Relaxed structures from a DFT study of interstitial H near the interface of Al2O3 on GaN(0001)

They can include metastable forms and reference structures, such as a clean host or a free molecule. Learned potentials proposed many of the starting structures, and made any amorphous part.

A periodic cell (Al52Ga75H5N75O79, charge -1), relaxed in r2SCAN:
286
Lattice="11.4785 0 0 -0.4415 11.47 0 -0.3313 -0.3754 23.6772" pbc="T T T"
N 7.866 5.501 0.043
N 0.788 10.094 0.005
N 8.74 2.455 0.118
N 2.528 4.008 0.082
N 10.952 4.801 0.135
N 6.936 8.553 0.123
N 6.545 0.173 0.244
N 0.339 1.722 0.15
N 4.747 6.264 0.167
N 1.699 7.049 0.21
N 3.892 9.368 0.194
N 10.041 7.844 0.262
N 9.153 10.892 0.258
Ga 5.161 1.48 0.688
Ga 2.157 2.197 0.708
Ga 7.361 3.74 0.69
Ga 10.473 3.021 0.779
Ga 4.314 4.469 0.759
Ga 1.227 5.248 0.809
Ga 9.579 6.032 0.829
Ga 6.554 6.753 0.775
Ga 3.479 7.572 0.823
Ga 0.353 8.348 0.791
Ga 5.659 9.83 0.836
Ga 2.522 10.625 0.769
Ga 10.967 11.366 0.756
Ga 8.314 0.722 0.881
Ga 8.664 9.085 0.856
N 11.411 0 2.658
N 5.184 1.438 2.673
N 2.126 2.214 2.673
N 10.496 3.006 2.726
N 7.402 3.732 2.684
N 4.311 4.487 2.718
N 1.235 5.251 2.747
N 6.52 6.774 2.731
N 0.415 8.274 2.69
N 8.628 9.075 2.742
N 2.49 10.615 2.726
N 8.314 0.67 2.802
N 9.618 6.067 2.772
N 3.451 7.557 2.757
N 5.614 9.861 2.768
Ga 3.418 0.918 3.344
Ga 0.355 1.727 3.343
Ga 5.644 3.212 3.337
Ga 6.525 0.181 3.372
Ga 8.732 2.47 3.376
Ga 2.554 3.974 3.365
Ga 10.931 4.785 3.389
Ga 7.858 5.514 3.364
Ga 4.765 6.269 3.363
Ga 1.685 7.034 3.38
Ga 10.083 7.934 3.422
Ga 6.922 8.566 3.395
Ga 3.833 9.368 3.374
Ga 0.663 10.084 3.429
Ga 9.266 10.803 3.431
H 10.503 9.612 4.041
N 6.506 0.188 5.327
N 3.424 0.943 5.309
N 0.343 1.689 5.314
N 8.732 2.48 5.338
N 5.639 3.227 5.301
N 2.537 3.984 5.327
N 10.94 4.742 5.349
N 7.839 5.515 5.321
N 4.755 6.291 5.32
N 1.659 7.045 5.339
N 6.966 8.589 5.348
N 3.872 9.356 5.332
N 10.049 7.767 5.395
N 0.829 10.119 5.402
N 9.146 10.916 5.405
Ga 5.179 1.452 5.95
Ga 4.311 4.501 5.929
Ga 3.425 7.571 5.95
Ga 11.385 -0.096 5.992
Ga 8.268 0.698 5.981
Ga 2.096 2.197 5.971
Ga 10.506 2.956 5.976
Ga 7.4 3.742 5.955
Ga 1.218 5.265 5.984
Ga 9.603 6.006 5.981
Ga 6.53 6.8 5.951
Ga 0.335 8.331 5.988
Ga 8.752 9.097 5.977
Ga 5.638 9.87 5.958
Ga 2.563 10.636 5.991
N 8.276 0.679 7.942
N 5.168 1.455 7.904
N 2.09 2.2 7.941
N 10.513 2.949 7.947
N 7.405 3.742 7.912
N 4.308 4.512 7.878
N 9.599 6.01 7.94
N 6.536 6.816 7.902
N 3.421 7.575 7.906
N 8.759 9.09 7.939
N 5.629 9.884 7.915
N 2.541 10.634 7.948
N -0.079 -0.095 7.961
N 1.211 5.26 7.965
N 0.344 8.311 7.954
Ga 8.73 2.457 8.549
Ga 5.628 3.235 8.509
Ga 2.564 3.979 8.54
Ga 4.762 6.303 8.488
Ga 6.974 8.619 8.518
Ga 3.863 9.363 8.546
Ga 6.5 0.206 8.566
Ga 3.419 0.936 8.59
Ga 0.342 1.667 8.628
Ga 10.9 4.744 8.583
Ga 7.834 5.528 8.564
Ga 1.671 7.056 8.576
Ga 10.06 7.785 8.582
Ga 0.789 10.085 8.608
Ga 9.185 10.884 8.575
N 5.623 3.255 10.441
N 4.773 6.323 10.415
N 6.474 0.254 10.52
N 3.392 0.929 10.55
N 8.733 2.458 10.492
N 2.594 3.977 10.507
N 7.805 5.535 10.53
N 10.064 7.753 10.545
N 6.981 8.668 10.455
N 3.849 9.375 10.491
N 9.208 10.889 10.53
N 0.338 1.637 10.632
N 10.871 4.743 10.564
N 1.692 7.029 10.568
N 0.797 10.02 10.582
Ga 1.219 5.217 11.005
Ga 10.47 2.929 11.145
Ga 7.384 3.722 11.055
Ga 4.368 4.561 11.069
Ga 6.502 6.872 11.071
Ga 3.482 7.587 11.09
Ga 8.768 9.111 11.089
Ga 5.626 9.924 11.067
Ga 8.273 0.671 11.18
Ga 5.134 1.526 11.182
Ga 2.114 2.216 11.2
Ga 2.532 10.613 11.206
Ga 9.529 6.021 11.274
Ga 0.333 8.239 11.25
Ga -0.518 11.271 11.293
H 8.306 0.621 12.715
O 1.101 5.031 12.841
O 6.573 7.383 12.839
O 7.307 3.374 12.882
O 4.763 4.788 12.916
O 3.868 7.509 12.896
O 9.064 8.965 12.923
O 5.329 9.995 12.886
O 4.763 1.96 12.959
O 1.829 2.455 13.041
O 10.392 3.005 13.088
O 9.027 6.134 13.139
O -0.257 10.708 13.093
O 2.551 10.838 13.097
O 0.217 7.858 13.167
Al 5.597 3.326 13.748
Al 8.132 7.674 13.66
Al 0.51 3.589 13.792
Al 5.286 8.38 13.809
Al 8.723 2.907 13.884
Al 4.013 6.068 13.923
Al 0.829 6.381 13.938
Al 4.159 10.888 13.945
Al 10.56 9.203 14.066
Al 1.123 11.146 14.299
Al 2.855 2.406 14.509
O 8.642 1.337 14.753
O -0.296 5.239 14.832
O 2.414 6.205 14.769
Al 9.332 5.741 14.917
O 6.957 8.622 14.854
O 5.524 0.473 15.01
O 4.113 3.617 14.999
O 4.241 9.417 14.979
O 5.073 6.856 15.064
O 9.642 7.631 15.105
O 0.406 0.794 15.156
O 3.036 0.755 15.222
O 6.637 2.983 15.232
O 8.967 4.02 15.184
O 0.705 9.639 15.235
O 9.433 10.249 15.215
Al 10.136 0.505 15.361
O 1.364 3.148 15.355
Al 7.012 1.178 15.59
O 7.517 5.943 15.651
Al 7.952 9.642 15.942
Al 6.491 7.32 16.126
Al 7.453 4.224 16.293
Al 4.488 0.847 16.502
Al 2.404 6.496 16.517
Al 0.624 1.972 16.623
Al -0.174 5.065 16.637
O 7.244 11.096 16.555
Al 4.338 3.972 16.729
Al 4.057 9.16 16.67
O 10.322 1.434 16.836
O 2.569 8.223 16.847
O 0.732 6.492 16.92
Al 0.966 9.122 16.894
O 9.715 5.832 16.954
Al 9.614 7.618 17.026
O 7.96 8.274 17.082
O 6.139 1.442 17.207
O 3.811 2.377 17.286
O 5.317 8.055 17.347
O 5.917 4.528 17.375
O 3.223 5.222 17.414
O 10.758 8.914 17.438
O -0.026 3.546 17.496
O 3.967 10.76 17.456
O 8.5 3.823 17.77
Al 9.567 2.467 18.018
Al 7.143 0.374 18.078
O 1.495 1.383 18.099
O 1.55 9.869 18.472
O 8.49 1.202 18.748
Al 9.052 5.365 18.696
Al 3.314 2.331 18.983
O 9.687 7.23 18.998
Al 5.06 7.679 19.064
Al 10.256 9.308 19.128
Al 1.523 -0.011 19.207
Al 5.891 4.642 19.209
O 5.896 10.803 19.247
O 2.129 3.678 19.336
O 8.662 10.132 19.327
O -0.641 11.024 19.318
Al 0.305 3.478 19.385
O 10.711 4.971 19.414
Al 2.924 5.321 19.378
O 4.643 6.012 19.416
O 3.738 8.821 19.401
Al 4.082 10.661 19.361
O 10.563 2.203 19.5
O 1.677 6.645 19.46
O 3.392 0.613 19.591
Al 1.94 8.452 19.644
Al 9.852 0.511 19.674
O 4.807 3.275 19.676
O 7.534 5.207 19.706
Al -0.197 6.669 19.805
O 6.49 8.096 19.925
Al 7.101 9.69 19.856
O 0.114 8.501 20.063
O 1.578 -0.268 21.128
O 6.731 2.096 21.341
O 0.532 3.643 21.307
O 3.043 5.131 21.298
O 3.968 10.624 21.321
O 9.307 0.635 21.4
O 3.396 2.289 21.548
O 5.801 4.778 21.529
O 10.769 6.316 21.537
O 2.036 8.662 21.457
Al 5.239 2.943 21.575
O 8.964 3.859 21.583
O 7.228 9.761 21.621
Al 3.158 0.459 21.693
Al 7.601 5.133 21.667
O 8.007 6.924 21.712
O 4.806 7.645 21.722
O 10.008 9.267 21.695
Al 0.471 9.602 21.756
Al 8.343 2.135 21.912
Al 2.229 3.646 21.88
Al 10.604 4.526 21.942
Al 6.613 8.071 21.88
Al 4.47 5.899 21.989
Al 3.652 9.01 22.025
Al 9.617 7.53 22.123
Al 8.75 10.482 22.129
H -0.005 1.365 22.807
H 6.259 -0.23 22.9
H 1.393 6.674 22.867
N 3.09 0.509 23.658
N 5.261 2.865 23.652

A periodic cell (Al52Ga75H5N75O79, net moment 1 μB), relaxed in r2SCAN:
286
Lattice="11.4785 0 0 -0.4415 11.47 0 -0.3313 -0.3754 23.6772" pbc="T T T"
N 7.863 5.505 0.027
N 0.798 10.093 0.032
N 8.743 2.464 0.097
N 2.526 4.011 0.079
N 10.956 4.793 0.112
N 6.967 8.56 0.148
N 6.544 0.179 0.23
N 0.345 1.688 0.174
N 4.752 6.27 0.166
N 1.688 7.067 0.249
N 3.909 9.371 0.187
N 10.049 7.845 0.28
N 9.158 10.898 0.281
Ga 5.163 1.49 0.668
Ga 2.163 2.199 0.698
Ga 10.483 3.01 0.745
Ga 7.353 3.744 0.654
Ga 4.313 4.474 0.748
Ga 2.549 10.633 0.741
Ga 8.305 0.743 0.848
Ga 1.224 5.248 0.799
Ga 9.579 6.015 0.785
Ga 6.56 6.756 0.769
Ga 3.485 7.578 0.816
Ga 0.346 8.364 0.828
Ga 5.674 9.835 0.825
Ga 10.971 11.342 0.793
Ga 8.688 9.091 0.882
N 7.374 3.73 2.643
N 5.187 1.445 2.659
N 2.12 2.206 2.669
N 10.527 2.96 2.689
N 4.304 4.497 2.711
N 1.226 5.269 2.742
N 9.621 6.046 2.727
N 6.535 6.792 2.731
N 2.545 10.627 2.706
N 10.96 11.376 2.736
N 8.293 0.706 2.777
N 3.44 7.568 2.753
N 0.361 8.338 2.764
N 8.725 9.103 2.805
N 5.654 9.862 2.761
Ga 3.437 0.94 3.34
Ga 5.635 3.219 3.326
Ga 6.513 0.193 3.365
Ga 0.364 1.697 3.352
Ga 8.734 2.505 3.362
Ga 2.547 3.982 3.358
Ga 10.934 4.751 3.378
Ga 7.849 5.498 3.353
Ga 4.766 6.278 3.356
Ga 1.675 7.048 3.391
Ga 10.064 7.818 3.385
Ga 6.961 8.574 3.404
Ga 3.873 9.362 3.369
Ga 0.801 10.117 3.4
Ga 9.183 10.895 3.396
H 9.154 4.227 4.204
N 6.518 0.183 5.316
N 3.427 0.939 5.301
N 0.351 1.695 5.313
N 8.738 2.451 5.349
N 5.647 3.227 5.29
N 2.546 3.986 5.318
N 7.837 5.533 5.33
N 4.758 6.295 5.31
N 1.667 7.047 5.34
N 10.066 7.81 5.337
N 6.967 8.595 5.347
N 3.868 9.36 5.321
N 0.787 10.109 5.344
N 9.189 10.88 5.345
N 10.961 4.755 5.355
Ga 5.189 1.451 5.948
Ga 4.32 4.502 5.925
Ga -0.085 -0.082 5.991
Ga 8.287 0.665 5.971
Ga 2.107 2.204 5.972
Ga 10.516 2.961 5.987
Ga 7.404 3.738 5.962
Ga 1.241 5.266 5.993
Ga 9.615 6.03 5.973
Ga 6.521 6.81 5.958
Ga 3.433 7.572 5.951
Ga 0.347 8.324 5.987
Ga 8.749 9.091 5.974
Ga 5.633 9.874 5.959
Ga 2.547 10.633 5.973
N -0.072 -0.093 7.948
N 8.294 0.666 7.922
N 5.177 1.454 7.895
N 2.099 2.202 7.934
N 10.522 2.952 7.946
N 7.416 3.741 7.909
N 4.317 4.514 7.87
N 9.61 6.023 7.921
N 6.54 6.819 7.9
N 3.428 7.577 7.9
N 0.349 8.315 7.94
N 8.768 9.092 7.924
N 5.633 9.885 7.906
N 2.535 10.632 7.922
N 1.223 5.263 7.964
Ga 8.739 2.451 8.544
Ga 5.635 3.236 8.508
Ga 2.575 3.979 8.544
Ga 4.768 6.303 8.491
Ga 6.98 8.621 8.518
Ga 3.865 9.366 8.54
Ga 6.511 0.205 8.559
Ga 3.425 0.934 8.583
Ga 0.353 1.67 8.631
Ga 10.908 4.75 8.58
Ga 7.844 5.532 8.559
Ga 1.68 7.06 8.578
Ga 10.068 7.791 8.588
Ga 0.793 10.086 8.612
Ga 9.198 10.88 8.581
N 5.633 3.258 10.433
N 4.782 6.325 10.412
N 6.991 8.671 10.449
N 6.487 0.254 10.506
N 3.401 0.929 10.538
N 8.742 2.454 10.482
N 2.603 3.978 10.505
N 7.816 5.537 10.521
N 10.072 7.757 10.541
N 3.855 9.379 10.48
N 9.22 10.89 10.526
N 0.348 1.638 10.627
N 10.878 4.747 10.555
N 1.699 7.034 10.561
N 0.804 10.023 10.576
Ga 7.394 3.723 11.05
Ga 1.227 5.22 11.003
Ga 10.477 2.931 11.142
Ga 4.379 4.562 11.07
Ga 6.512 6.873 11.07
Ga 3.491 7.591 11.088
Ga 8.775 9.114 11.093
Ga 5.634 9.927 11.062
Ga 8.281 0.671 11.179
Ga 5.147 1.526 11.172
Ga 2.126 2.216 11.204
Ga 2.54 10.616 11.206
Ga 9.537 6.024 11.274
Ga 0.341 8.242 11.253
Ga -0.508 11.274 11.298
H 8.313 0.611 12.712
O 1.107 5.036 12.835
O 6.585 7.39 12.834
O 4.788 1.948 12.946
O 7.319 3.375 12.874
O 4.776 4.787 12.913
O 3.881 7.514 12.89
O 9.076 8.969 12.922
O 5.338 10.002 12.877
O 1.838 2.46 13.042
O 10.398 3.01 13.08
O 9.036 6.137 13.133
O -0.246 10.714 13.092
O 2.56 10.843 13.09
O 0.228 7.861 13.162
Al 5.607 3.32 13.743
Al 8.142 7.678 13.661
Al 0.513 3.597 13.789
Al 5.297 8.388 13.806
Al 8.731 2.91 13.884
Al 4.029 6.072 13.918
Al 0.841 6.386 13.935
Al 4.169 10.901 13.937
Al 10.572 9.208 14.069
Al 1.135 11.148 14.302
Al 2.85 2.41 14.52
O 8.655 1.339 14.749
O -0.287 5.241 14.824
O 2.428 6.206 14.761
Al 9.343 5.743 14.912
O 6.967 8.628 14.852
O 5.537 0.477 15.009
O 4.121 3.612 14.992
O 4.251 9.427 14.972
O 5.084 6.864 15.061
O 9.653 7.631 15.101
O 0.419 0.794 15.167
O 3.046 0.755 15.217
O 6.651 2.986 15.226
O 8.979 4.024 15.183
O 0.716 9.637 15.231
O 9.444 10.252 15.216
Al 10.147 0.508 15.364
O 1.363 3.155 15.358
Al 7.025 1.182 15.588
O 7.531 5.949 15.649
Al 7.961 9.648 15.942
Al 6.503 7.325 16.125
Al 7.463 4.229 16.288
Al 4.501 0.85 16.497
Al 2.422 6.501 16.509
Al 0.628 1.98 16.629
Al -0.158 5.07 16.628
O 7.255 11.102 16.557
Al 4.346 3.974 16.722
Al 4.072 9.167 16.661
O 10.329 1.442 16.84
O 2.587 8.226 16.846
O 0.747 6.501 16.904
Al 0.98 9.115 16.889
O 9.731 5.833 16.958
Al 9.624 7.619 17.018
O 7.973 8.278 17.081
O 6.148 1.45 17.205
O 3.815 2.378 17.275
O 5.33 8.064 17.348
O 5.924 4.535 17.366
O 3.232 5.224 17.412
O 10.772 8.912 17.433
O -0.017 3.558 17.504
O 3.978 10.763 17.457
O 8.505 3.828 17.771
Al 9.566 2.469 18.022
Al 7.147 0.379 18.077
O 1.511 1.401 18.113
O 1.559 9.868 18.473
Al 9.061 5.37 18.693
O 8.495 1.2 18.756
Al 3.296 2.33 18.963
O 9.699 7.233 19
Al 5.072 7.687 19.062
Al 10.269 9.312 19.115
Al 1.532 -0.011 19.205
Al 5.891 4.648 19.195
O 2.132 3.688 19.339
O 8.679 10.132 19.347
O 5.906 10.807 19.251
O -0.63 11.029 19.306
Al 0.31 3.478 19.383
O 10.707 4.969 19.447
Al 2.929 5.329 19.371
O 4.648 6.022 19.419
O 3.748 8.823 19.421
Al 4.091 10.664 19.358
O 10.566 2.205 19.501
O 1.677 6.652 19.458
O 3.395 0.614 19.597
Al 1.945 8.456 19.648
Al 9.861 0.51 19.674
O 4.804 3.282 19.665
O 7.534 5.22 19.7
Al -0.192 6.676 19.811
O 6.498 8.105 19.936
Al 7.112 9.698 19.864
O 0.116 8.513 20.075
O 1.58 -0.27 21.135
O 6.73 2.095 21.333
O 0.538 3.632 21.306
O 3.045 5.142 21.3
O 3.979 10.631 21.323
O 9.321 0.637 21.406
O 3.399 2.294 21.546
Al 5.236 2.948 21.547
O 5.805 4.78 21.524
O 2.041 8.66 21.469
O 8.962 3.866 21.571
Al 7.602 5.141 21.642
O 10.787 6.329 21.552
O 7.241 9.768 21.634
Al 3.165 0.466 21.675
O 8.023 6.931 21.719
O 4.83 7.65 21.742
O 10.026 9.275 21.731
Al 0.477 9.6 21.762
Al 8.346 2.141 21.887
Al 2.234 3.651 21.868
Al 10.608 4.529 21.907
Al 6.632 8.077 21.886
Al 4.478 5.903 21.981
Al 3.666 9.012 22.01
Al 9.631 7.538 22.133
Al 8.764 10.488 22.14
H 0.003 1.283 22.83
H 6.25 -0.226 22.886
H 1.353 6.717 22.906
N 3.096 0.516 23.648
N 5.256 2.871 23.636

A periodic cell (Al52Ga75H5N75O79, charge +1), relaxed in r2SCAN:
286
Lattice="11.4785 0 0 -0.4415 11.47 0 -0.3313 -0.3754 23.6772" pbc="T T T"
N 7.861 5.504 0.033
N 0.796 10.088 0.028
N 8.739 2.46 0.104
N 2.525 4.009 0.072
N 10.953 4.792 0.11
N 6.964 8.557 0.146
N 6.531 0.172 0.213
N 0.341 1.688 0.174
N 4.749 6.269 0.162
N 1.685 7.065 0.244
N 3.905 9.367 0.18
N 10.045 7.832 0.288
N 9.16 10.886 0.269
Ga 7.344 3.746 0.64
Ga 5.156 1.488 0.654
Ga 2.162 2.198 0.686
Ga 10.486 3.013 0.733
Ga 4.309 4.474 0.737
Ga 2.546 10.629 0.729
Ga 8.295 0.719 0.804
Ga 1.224 5.247 0.785
Ga 9.576 6.005 0.791
Ga 6.554 6.755 0.759
Ga 3.481 7.577 0.805
Ga 0.343 8.359 0.821
Ga 5.667 9.828 0.811
Ga 10.971 11.338 0.778
Ga 8.686 9.082 0.872
N 8.282 0.668 2.746
N 5.186 1.447 2.653
N 2.114 2.207 2.664
N 10.505 2.97 2.7
N 7.386 3.734 2.655
N 4.304 4.497 2.706
N 1.227 5.267 2.734
N 6.53 6.793 2.726
N 3.437 7.568 2.746
N 2.541 10.626 2.699
N 10.958 11.378 2.728
N 9.612 6.012 2.752
N 0.354 8.332 2.76
N 8.727 9.091 2.8
N 5.648 9.859 2.754
Ga 8.713 2.456 3.216
Ga 6.5 0.187 3.342
Ga 3.432 0.938 3.326
Ga 0.36 1.698 3.338
Ga 5.63 3.221 3.313
Ga 2.548 3.981 3.347
Ga 7.834 5.506 3.344
Ga 4.76 6.28 3.347
Ga 10.949 4.751 3.367
Ga 1.674 7.049 3.381
Ga 10.062 7.803 3.378
Ga 6.958 8.575 3.391
Ga 3.868 9.361 3.357
Ga 0.8 10.113 3.388
Ga 9.19 10.881 3.37
H 9.073 3.56 5.006
N 6.54 0.215 5.301
N 3.437 0.932 5.291
N 0.382 1.677 5.307
N 8.768 2.608 5.261
N 5.609 3.23 5.282
N 2.53 3.988 5.311
N 10.936 4.735 5.34
N 7.844 5.512 5.311
N 4.761 6.299 5.304
N 1.668 7.048 5.332
N 10.064 7.81 5.333
N 6.974 8.604 5.336
N 3.876 9.368 5.312
N 0.79 10.104 5.335
N 9.196 10.91 5.328
Ga 5.181 1.453 5.949
Ga 4.29 4.52 5.924
Ga 6.528 6.816 5.945
Ga 3.436 7.578 5.946
Ga -0.065 -0.091 5.995
Ga 8.285 0.622 5.979
Ga 2.14 2.199 5.973
Ga 7.28 3.795 6.01
Ga 1.231 5.276 5.985
Ga 9.611 6.035 5.976
Ga 0.35 8.323 5.984
Ga 8.752 9.095 5.967
Ga 5.637 9.879 5.951
Ga 2.549 10.629 5.97
Ga 10.67 2.949 6.064
N -0.064 -0.087 7.945
N 8.306 0.699 7.894
N 5.179 1.461 7.89
N 2.104 2.206 7.932
N 7.407 3.751 7.919
N 4.314 4.521 7.865
N 9.609 6.028 7.918
N 6.546 6.826 7.886
N 3.432 7.585 7.893
N 0.351 8.319 7.935
N 8.771 9.107 7.913
N 5.641 9.899 7.894
N 2.538 10.636 7.916
N 10.538 2.956 7.971
N 1.219 5.268 7.953
Ga 5.619 3.241 8.525
Ga 2.573 3.987 8.548
Ga 4.771 6.312 8.489
Ga 6.983 8.63 8.513
Ga 3.87 9.373 8.537
Ga 6.512 0.216 8.556
Ga 3.427 0.935 8.588
Ga 8.743 2.472 8.553
Ga 10.914 4.772 8.6
Ga 7.845 5.55 8.572
Ga 1.684 7.066 8.577
Ga 10.071 7.801 8.588
Ga 0.8 10.085 8.616
Ga 9.209 10.889 8.582
Ga 0.372 1.662 8.66
N 5.634 3.264 10.437
N 4.786 6.33 10.407
N 6.994 8.678 10.44
N 6.498 0.261 10.494
N 3.406 0.934 10.537
N 8.746 2.465 10.477
N 2.605 3.984 10.504
N 7.819 5.545 10.522
N 10.074 7.764 10.536
N 3.861 9.387 10.473
N 9.222 10.899 10.52
N 0.355 1.643 10.637
N 10.881 4.755 10.56
N 1.703 7.04 10.555
N 0.807 10.028 10.575
Ga 1.233 5.228 11.011
Ga 7.396 3.732 11.057
Ga 4.38 4.57 11.076
Ga 6.513 6.882 11.073
Ga 3.495 7.599 11.086
Ga 8.777 9.12 11.094
Ga 5.639 9.934 11.061
Ga 8.286 0.679 11.181
Ga 5.154 1.528 11.172
Ga 2.135 2.223 11.217
Ga 10.482 2.939 11.153
Ga 2.544 10.619 11.21
Ga 9.539 6.034 11.284
Ga 0.344 8.246 11.257
Ga -0.504 11.277 11.306
H 8.319 0.621 12.712
O 1.109 5.043 12.836
O 6.59 7.405 12.831
O 4.802 1.94 12.941
O 7.322 3.378 12.873
O 4.779 4.79 12.913
O 3.888 7.521 12.883
O 9.081 8.976 12.918
O 5.339 10.016 12.872
O 1.84 2.47 13.048
O 10.398 3.016 13.08
O 9.036 6.143 13.132
O -0.244 10.72 13.094
O 2.56 10.847 13.086
O 0.23 7.864 13.157
Al 5.606 3.317 13.746
Al 8.147 7.688 13.666
Al 0.511 3.609 13.796
Al 5.3 8.401 13.806
Al 8.729 2.914 13.89
Al 4.035 6.081 13.915
Al 0.845 6.394 13.94
Al 4.169 10.916 13.936
Al 10.575 9.213 14.074
Al 1.138 11.15 14.309
Al 2.841 2.412 14.534
O 8.659 1.339 14.747
O -0.283 5.242 14.822
O 2.436 6.209 14.757
Al 9.344 5.747 14.913
O 6.97 8.637 14.851
O 5.542 0.484 15.011
O 4.123 3.606 14.989
O 4.253 9.438 14.966
O 5.089 6.874 15.056
O 9.652 7.635 15.097
O 0.423 0.795 15.178
O 3.05 0.751 15.211
O 6.659 2.989 15.221
O 8.983 4.029 15.185
O 0.714 9.632 15.227
O 9.446 10.256 15.217
Al 10.149 0.512 15.37
O 1.36 3.16 15.363
Al 7.03 1.186 15.592
O 7.534 5.956 15.647
Al 7.962 9.656 15.944
Al 6.506 7.332 16.124
Al 7.464 4.235 16.286
Al 4.506 0.852 16.497
Al 2.428 6.507 16.505
Al 0.625 1.989 16.638
Al -0.152 5.08 16.628
O 7.259 11.11 16.562
Al 4.344 3.975 16.719
Al 4.075 9.174 16.656
O 10.326 1.457 16.842
O 2.595 8.23 16.843
O 0.748 6.521 16.883
Al 0.979 9.104 16.885
O 9.736 5.837 16.959
Al 9.623 7.622 17.017
O 7.973 8.284 17.082
O 6.149 1.458 17.207
O 3.81 2.379 17.269
O 5.331 8.069 17.346
O 5.921 4.539 17.359
O 3.227 5.223 17.41
O 10.769 8.914 17.431
O -0.004 3.573 17.51
O 3.98 10.767 17.458
O 8.502 3.833 17.772
Al 9.553 2.47 18.029
Al 7.142 0.383 18.081
O 1.514 1.41 18.122
O 1.558 9.865 18.469
Al 9.059 5.373 18.694
O 8.49 1.201 18.764
Al 3.284 2.325 18.953
O 9.697 7.233 19.003
Al 5.071 7.686 19.058
Al 10.269 9.314 19.111
Al 1.531 -0.014 19.203
Al 5.888 4.646 19.185
O 5.905 10.806 19.251
O -0.631 11.032 19.302
Al 0.308 3.479 19.383
O 2.132 3.688 19.351
Al 2.925 5.33 19.368
O 4.646 6.02 19.419
O 3.748 8.822 19.427
O 8.681 10.133 19.362
Al 4.091 10.663 19.355
O 10.561 2.208 19.501
O 10.7 4.967 19.462
O 1.67 6.651 19.451
O 3.393 0.612 19.6
Al 1.944 8.455 19.643
Al 9.862 0.512 19.675
O 4.803 3.279 19.66
O 7.53 5.218 19.7
Al -0.196 6.678 19.814
O 6.498 8.1 19.933
Al 7.109 9.695 19.86
O 0.115 8.515 20.075
O 1.577 -0.275 21.135
O 6.726 2.088 21.342
O 0.533 3.624 21.31
O 3.04 5.146 21.3
O 3.979 10.63 21.324
O 9.324 0.636 21.411
O 3.403 2.293 21.55
Al 5.232 2.945 21.531
O 5.803 4.774 21.53
O 2.039 8.652 21.467
O 8.956 3.862 21.576
Al 7.598 5.137 21.633
O 10.79 6.329 21.559
O 7.237 9.764 21.633
Al 3.164 0.464 21.663
O 8.021 6.924 21.723
O 4.831 7.647 21.742
O 10.027 9.263 21.737
Al 0.476 9.593 21.753
Al 8.345 2.137 21.883
Al 2.233 3.649 21.854
Al 10.605 4.528 21.895
Al 6.631 8.073 21.878
Al 4.476 5.902 21.972
Al 3.665 9.008 21.998
Al 9.629 7.529 22.136
Al 8.766 10.478 22.124
H -0.004 1.287 22.829
H 6.223 -0.237 22.868
H 1.35 6.717 22.9
N 3.091 0.514 23.644
N 5.254 2.869 23.642
